Relaxed point defects in CdZnSi2P4 (I-4)

Each is one defect in a periodic cell, named by the atoms that it adds and removes. Nearby atoms may have rearranged, and its site needn't be the most stable one. Unless it was free, the lattice is the bulk crystal's, which may come from another functional.

Na in place of one Zn atom (Cd6NaP24Si12Zn5, charge +1), loosely relaxed in r2SCAN:
48
Lattice="2.7633 -8.29 -5.2562 2.7633 8.29 -5.2562 8.29 -2.7633 5.2562" pbc="T T T"
Zn 5.4 -2.819 -7.881
P 4.067 1.874 -7.417
P 6.692 -1.1 -6.74
P 4.187 -4.379 -6.511
Cd 8.052 -2.884 -5.402
Si 5.62 -5.618 -5.258
Si 10.911 -0.109 -5.31
Cd 2.83 2.705 -5.331
Si 5.533 5.557 -5.17
Si 5.802 -0.194 -4.983
P 4.568 -7.195 -4.153
P 9.55 -1.385 -4.087
P 6.795 1.365 -3.864
P 4.287 4.196 -3.875
P 6.683 -4.235 -3.802
P 12.164 -4.175 -3.846
P 4.336 -1.337 -3.801
Na 3.433 -5.148 -3.232
Si 10.935 -2.568 -2.78
Si 5.646 -8.317 -2.628
Zn 8.343 -5.459 -2.596
Zn 2.753 0.02 -2.562
Zn 8.348 0.008 -2.572
Si 5.528 2.776 -2.63
Zn 8.343 5.432 -2.623
Si 5.583 -2.728 -2.474
Si 11.003 2.721 -2.492
P 9.589 -9.533 -1.366
P 7.001 -7.036 -1.377
P 1.462 -1.6 -1.36
P 4.168 1.542 -1.383
P 6.952 3.971 -1.364
P 9.682 -3.88 -1.325
P 7.056 -1.507 -1.309
P 9.53 1.579 -1.26
P 4.189 -3.838 -1.182
Cd 5.581 -5.521 0.004
Cd 10.964 5.438 -0.021
Cd 10.998 -5.56 0.077
Si 8.336 -2.751 0.061
Cd 5.523 -0.029 0.071
Si 8.2 2.772 0.072
P 7.162 -4.141 1.397
P 9.55 -1.418 1.396
P 7.058 1.433 1.445
P 4.049 -1.533 1.47
P 9.206 -7.319 1.643
Si 8.288 -0.015 2.671

Na in place of one Zn atom (Cd12NaP48Si24Zn11, charge -1), relaxed in r2SCAN:
96
Lattice="-8.29 -8.29 -5.2562 8.29 -8.29 -5.2562 5.5266 -5.5266 10.5125" pbc="T T T"
Na -0.001 -13.826 -7.901
P 1.334 -17.792 -6.641
P -4.223 -12.242 -6.645
P 1.437 -12.106 -6.552
Cd -2.767 -13.805 -5.286
Cd 2.743 -13.836 -5.284
Si 0.019 -11.005 -5.268
Si 5.53 -11.047 -5.257
Cd 2.766 -8.299 -5.237
Cd 8.271 -8.279 -5.234
P -6.572 -6.968 -3.978
P 4.315 -17.891 -3.876
P 1.181 -15.286 -3.916
P -1.18 -12.374 -3.925
P 4.309 -12.374 -3.903
P -4.263 -9.803 -3.889
P 1.17 -9.698 -3.864
P 6.718 -9.746 -3.872
P -1.218 -6.833 -3.886
P 4.313 -6.847 -3.867
Si -0.008 -13.832 -2.659
Zn 2.71 -11.078 -2.657
Si -5.462 -8.344 -2.661
Zn 2.741 -16.577 -2.633
Si 5.516 -13.802 -2.634
Zn -2.723 -11.1 -2.634
Zn 8.294 -11.051 -2.627
Si -0.017 -8.261 -2.606
Si 5.467 -8.349 -2.602
Zn -2.767 -5.519 -2.618
Zn 2.756 -5.528 -2.625
P -1.454 -15.019 -1.39
P 4.075 -15.015 -1.378
P 1.421 -12.626 -1.394
P 6.973 -12.613 -1.378
P -1.449 -9.496 -1.364
P 4.001 -9.546 -1.384
P -4.073 -7.104 -1.375
P 1.432 -7.068 -1.351
P -1.44 -3.964 -1.365
P 4.08 -20.507 -1.342
P 6.845 -7.238 -1.292
Cd 5.526 -16.58 0.011
Si -2.757 -13.817 -0.001
Si 2.743 -13.813 -0.014
Si 8.291 -13.811 0
Cd 0.002 -11.06 -0.001
Cd 5.509 -11.048 -0.032
Si -2.764 -8.292 0.008
Si 2.746 -8.294 0
Si 8.257 -8.344 -0.006
Cd -0.015 -5.521 0.022
Si 2.763 -2.77 0
P 3.809 -17.899 1.284
P 3.967 -12.505 1.344
P 1.484 -15.067 1.363
P 7.096 -15.123 1.369
P -1.577 -12.48 1.379
P 9.497 -12.504 1.374
P 7.07 -9.651 1.374
P 1.548 -9.604 1.375
P -1.569 -6.978 1.385
P 3.961 -6.97 1.36
P 1.561 -4.082 1.375
Si 2.693 -16.52 2.59
Zn -0.029 -13.769 2.65
Zn 5.512 -13.823 2.618
Zn 11.102 -13.776 2.633
Si 8.258 -11.086 2.627
Si -2.766 -11.031 2.647
Si 2.785 -11.048 2.601
Zn -0.007 -8.293 2.646
Zn 5.526 -8.294 2.61
Si 2.761 -5.535 2.628
Si 8.343 -16.509 2.657
P 4.189 -15.371 3.861
P 9.799 -15.309 3.887
P 6.826 -12.284 3.898
P 1.356 -12.234 3.866
P -1.304 -9.858 3.913
P 9.688 -9.863 3.853
P 4.212 -9.845 3.874
P 1.32 -6.732 3.893
P 4.214 -4.333 3.885
Cd 2.758 -13.821 5.247
Cd 8.285 -8.286 5.242
Si 0.052 -11.068 5.261
Si 5.519 -11.052 5.254
Si 10.995 -11.019 5.254
Cd 2.772 -8.294 5.262
Cd 2.765 -2.765 5.253
P 1.214 -9.717 6.648
P 6.729 -9.738 6.622
P 4.339 -6.84 6.628
Si 5.536 -8.291 7.889
P 6.964 -7.079 9.151

Na in place of one Zn atom (Cd12NaP48Si24Zn11, atomic moments summing to 0.5 μB), relaxed in r2SCAN:
96
Lattice="-8.29 -8.29 -5.2562 8.29 -8.29 -5.2562 5.5266 -5.5266 10.5125" pbc="T T T"
Na -0.007 -13.815 -7.937
P 1.336 -17.799 -6.638
P -4.233 -12.251 -6.63
P 1.445 -12.112 -6.542
Cd -2.772 -13.8 -5.264
Cd 2.747 -13.849 -5.27
Si 5.528 -11.05 -5.256
Si 0.015 -11.008 -5.259
Cd -2.763 -8.296 -5.257
Cd 2.763 -8.293 -5.239
Cd 8.256 -8.291 -5.244
P -6.564 -6.995 -3.991
P 4.314 -17.892 -3.87
P 1.183 -15.288 -3.905
P -1.18 -12.373 -3.913
P 4.308 -12.375 -3.898
P -4.256 -9.805 -3.879
P 6.719 -9.751 -3.864
P 1.178 -9.698 -3.862
P -1.217 -6.836 -3.881
P 4.309 -6.846 -3.859
Zn 2.714 -11.079 -2.654
Zn 2.743 -16.583 -2.629
Si -0.007 -13.836 -2.648
Si 5.515 -13.808 -2.626
Zn -2.718 -11.102 -2.616
Zn 8.294 -11.058 -2.621
Si -5.452 -8.354 -2.643
Si 5.462 -8.351 -2.605
Si -0.018 -8.268 -2.603
Zn -2.762 -5.522 -2.616
Zn 2.75 -5.53 -2.62
P -1.457 -15.023 -1.384
P 4.066 -15.02 -1.368
P 1.423 -12.625 -1.391
P 6.971 -12.615 -1.37
P -1.446 -9.498 -1.353
P 4.004 -9.547 -1.377
P -4.068 -7.102 -1.367
P -1.44 -3.965 -1.36
P 4.076 -20.51 -1.342
P 6.839 -7.229 -1.285
P 1.431 -7.073 -1.349
Cd 5.549 -16.575 0.001
Si -2.758 -13.82 0.008
Si 2.737 -13.812 -0.002
Si 8.295 -13.813 0
Cd 0.004 -11.063 0.005
Cd 5.507 -11.053 -0.023
Si -2.763 -8.295 0.017
Si 2.742 -8.297 0.001
Si 8.271 -8.343 -0.005
Cd -0.014 -5.524 0.025
Si 2.762 -2.769 0.017
P 3.789 -17.866 1.26
P 1.48 -15.074 1.368
P 7.095 -15.12 1.373
P -1.573 -12.485 1.385
P 3.964 -12.508 1.351
P 9.496 -12.505 1.376
P 1.547 -9.606 1.382
P 7.072 -9.645 1.37
P -1.568 -6.977 1.391
P 3.96 -6.979 1.364
P 1.561 -4.087 1.38
Si 2.682 -16.513 2.62
Si 8.346 -16.512 2.649
Zn 5.514 -13.819 2.622
Zn 11.094 -13.78 2.632
Si 8.259 -11.086 2.625
Si -2.766 -11.035 2.645
Si 2.784 -11.048 2.608
Zn -0.003 -8.29 2.648
Zn 5.527 -8.299 2.615
Si 2.765 -5.534 2.635
Zn -0.03 -13.77 2.656
P 4.196 -15.372 3.865
P 9.791 -15.315 3.892
P 6.826 -12.28 3.899
P 1.358 -12.245 3.871
P -1.301 -9.864 3.911
P 9.686 -9.858 3.856
P 4.214 -9.847 3.877
P 1.324 -6.735 3.896
P 4.216 -4.335 3.892
Cd 8.277 -8.292 5.248
Si 0.058 -11.066 5.26
Si 5.518 -11.053 5.259
Si 10.988 -11.032 5.252
Cd 2.775 -8.296 5.265
Cd 2.767 -2.77 5.26
P 6.727 -9.74 6.629
P 4.335 -6.842 6.636
P 1.217 -9.722 6.652
Si 5.534 -8.292 7.895
P 6.971 -7.081 9.157
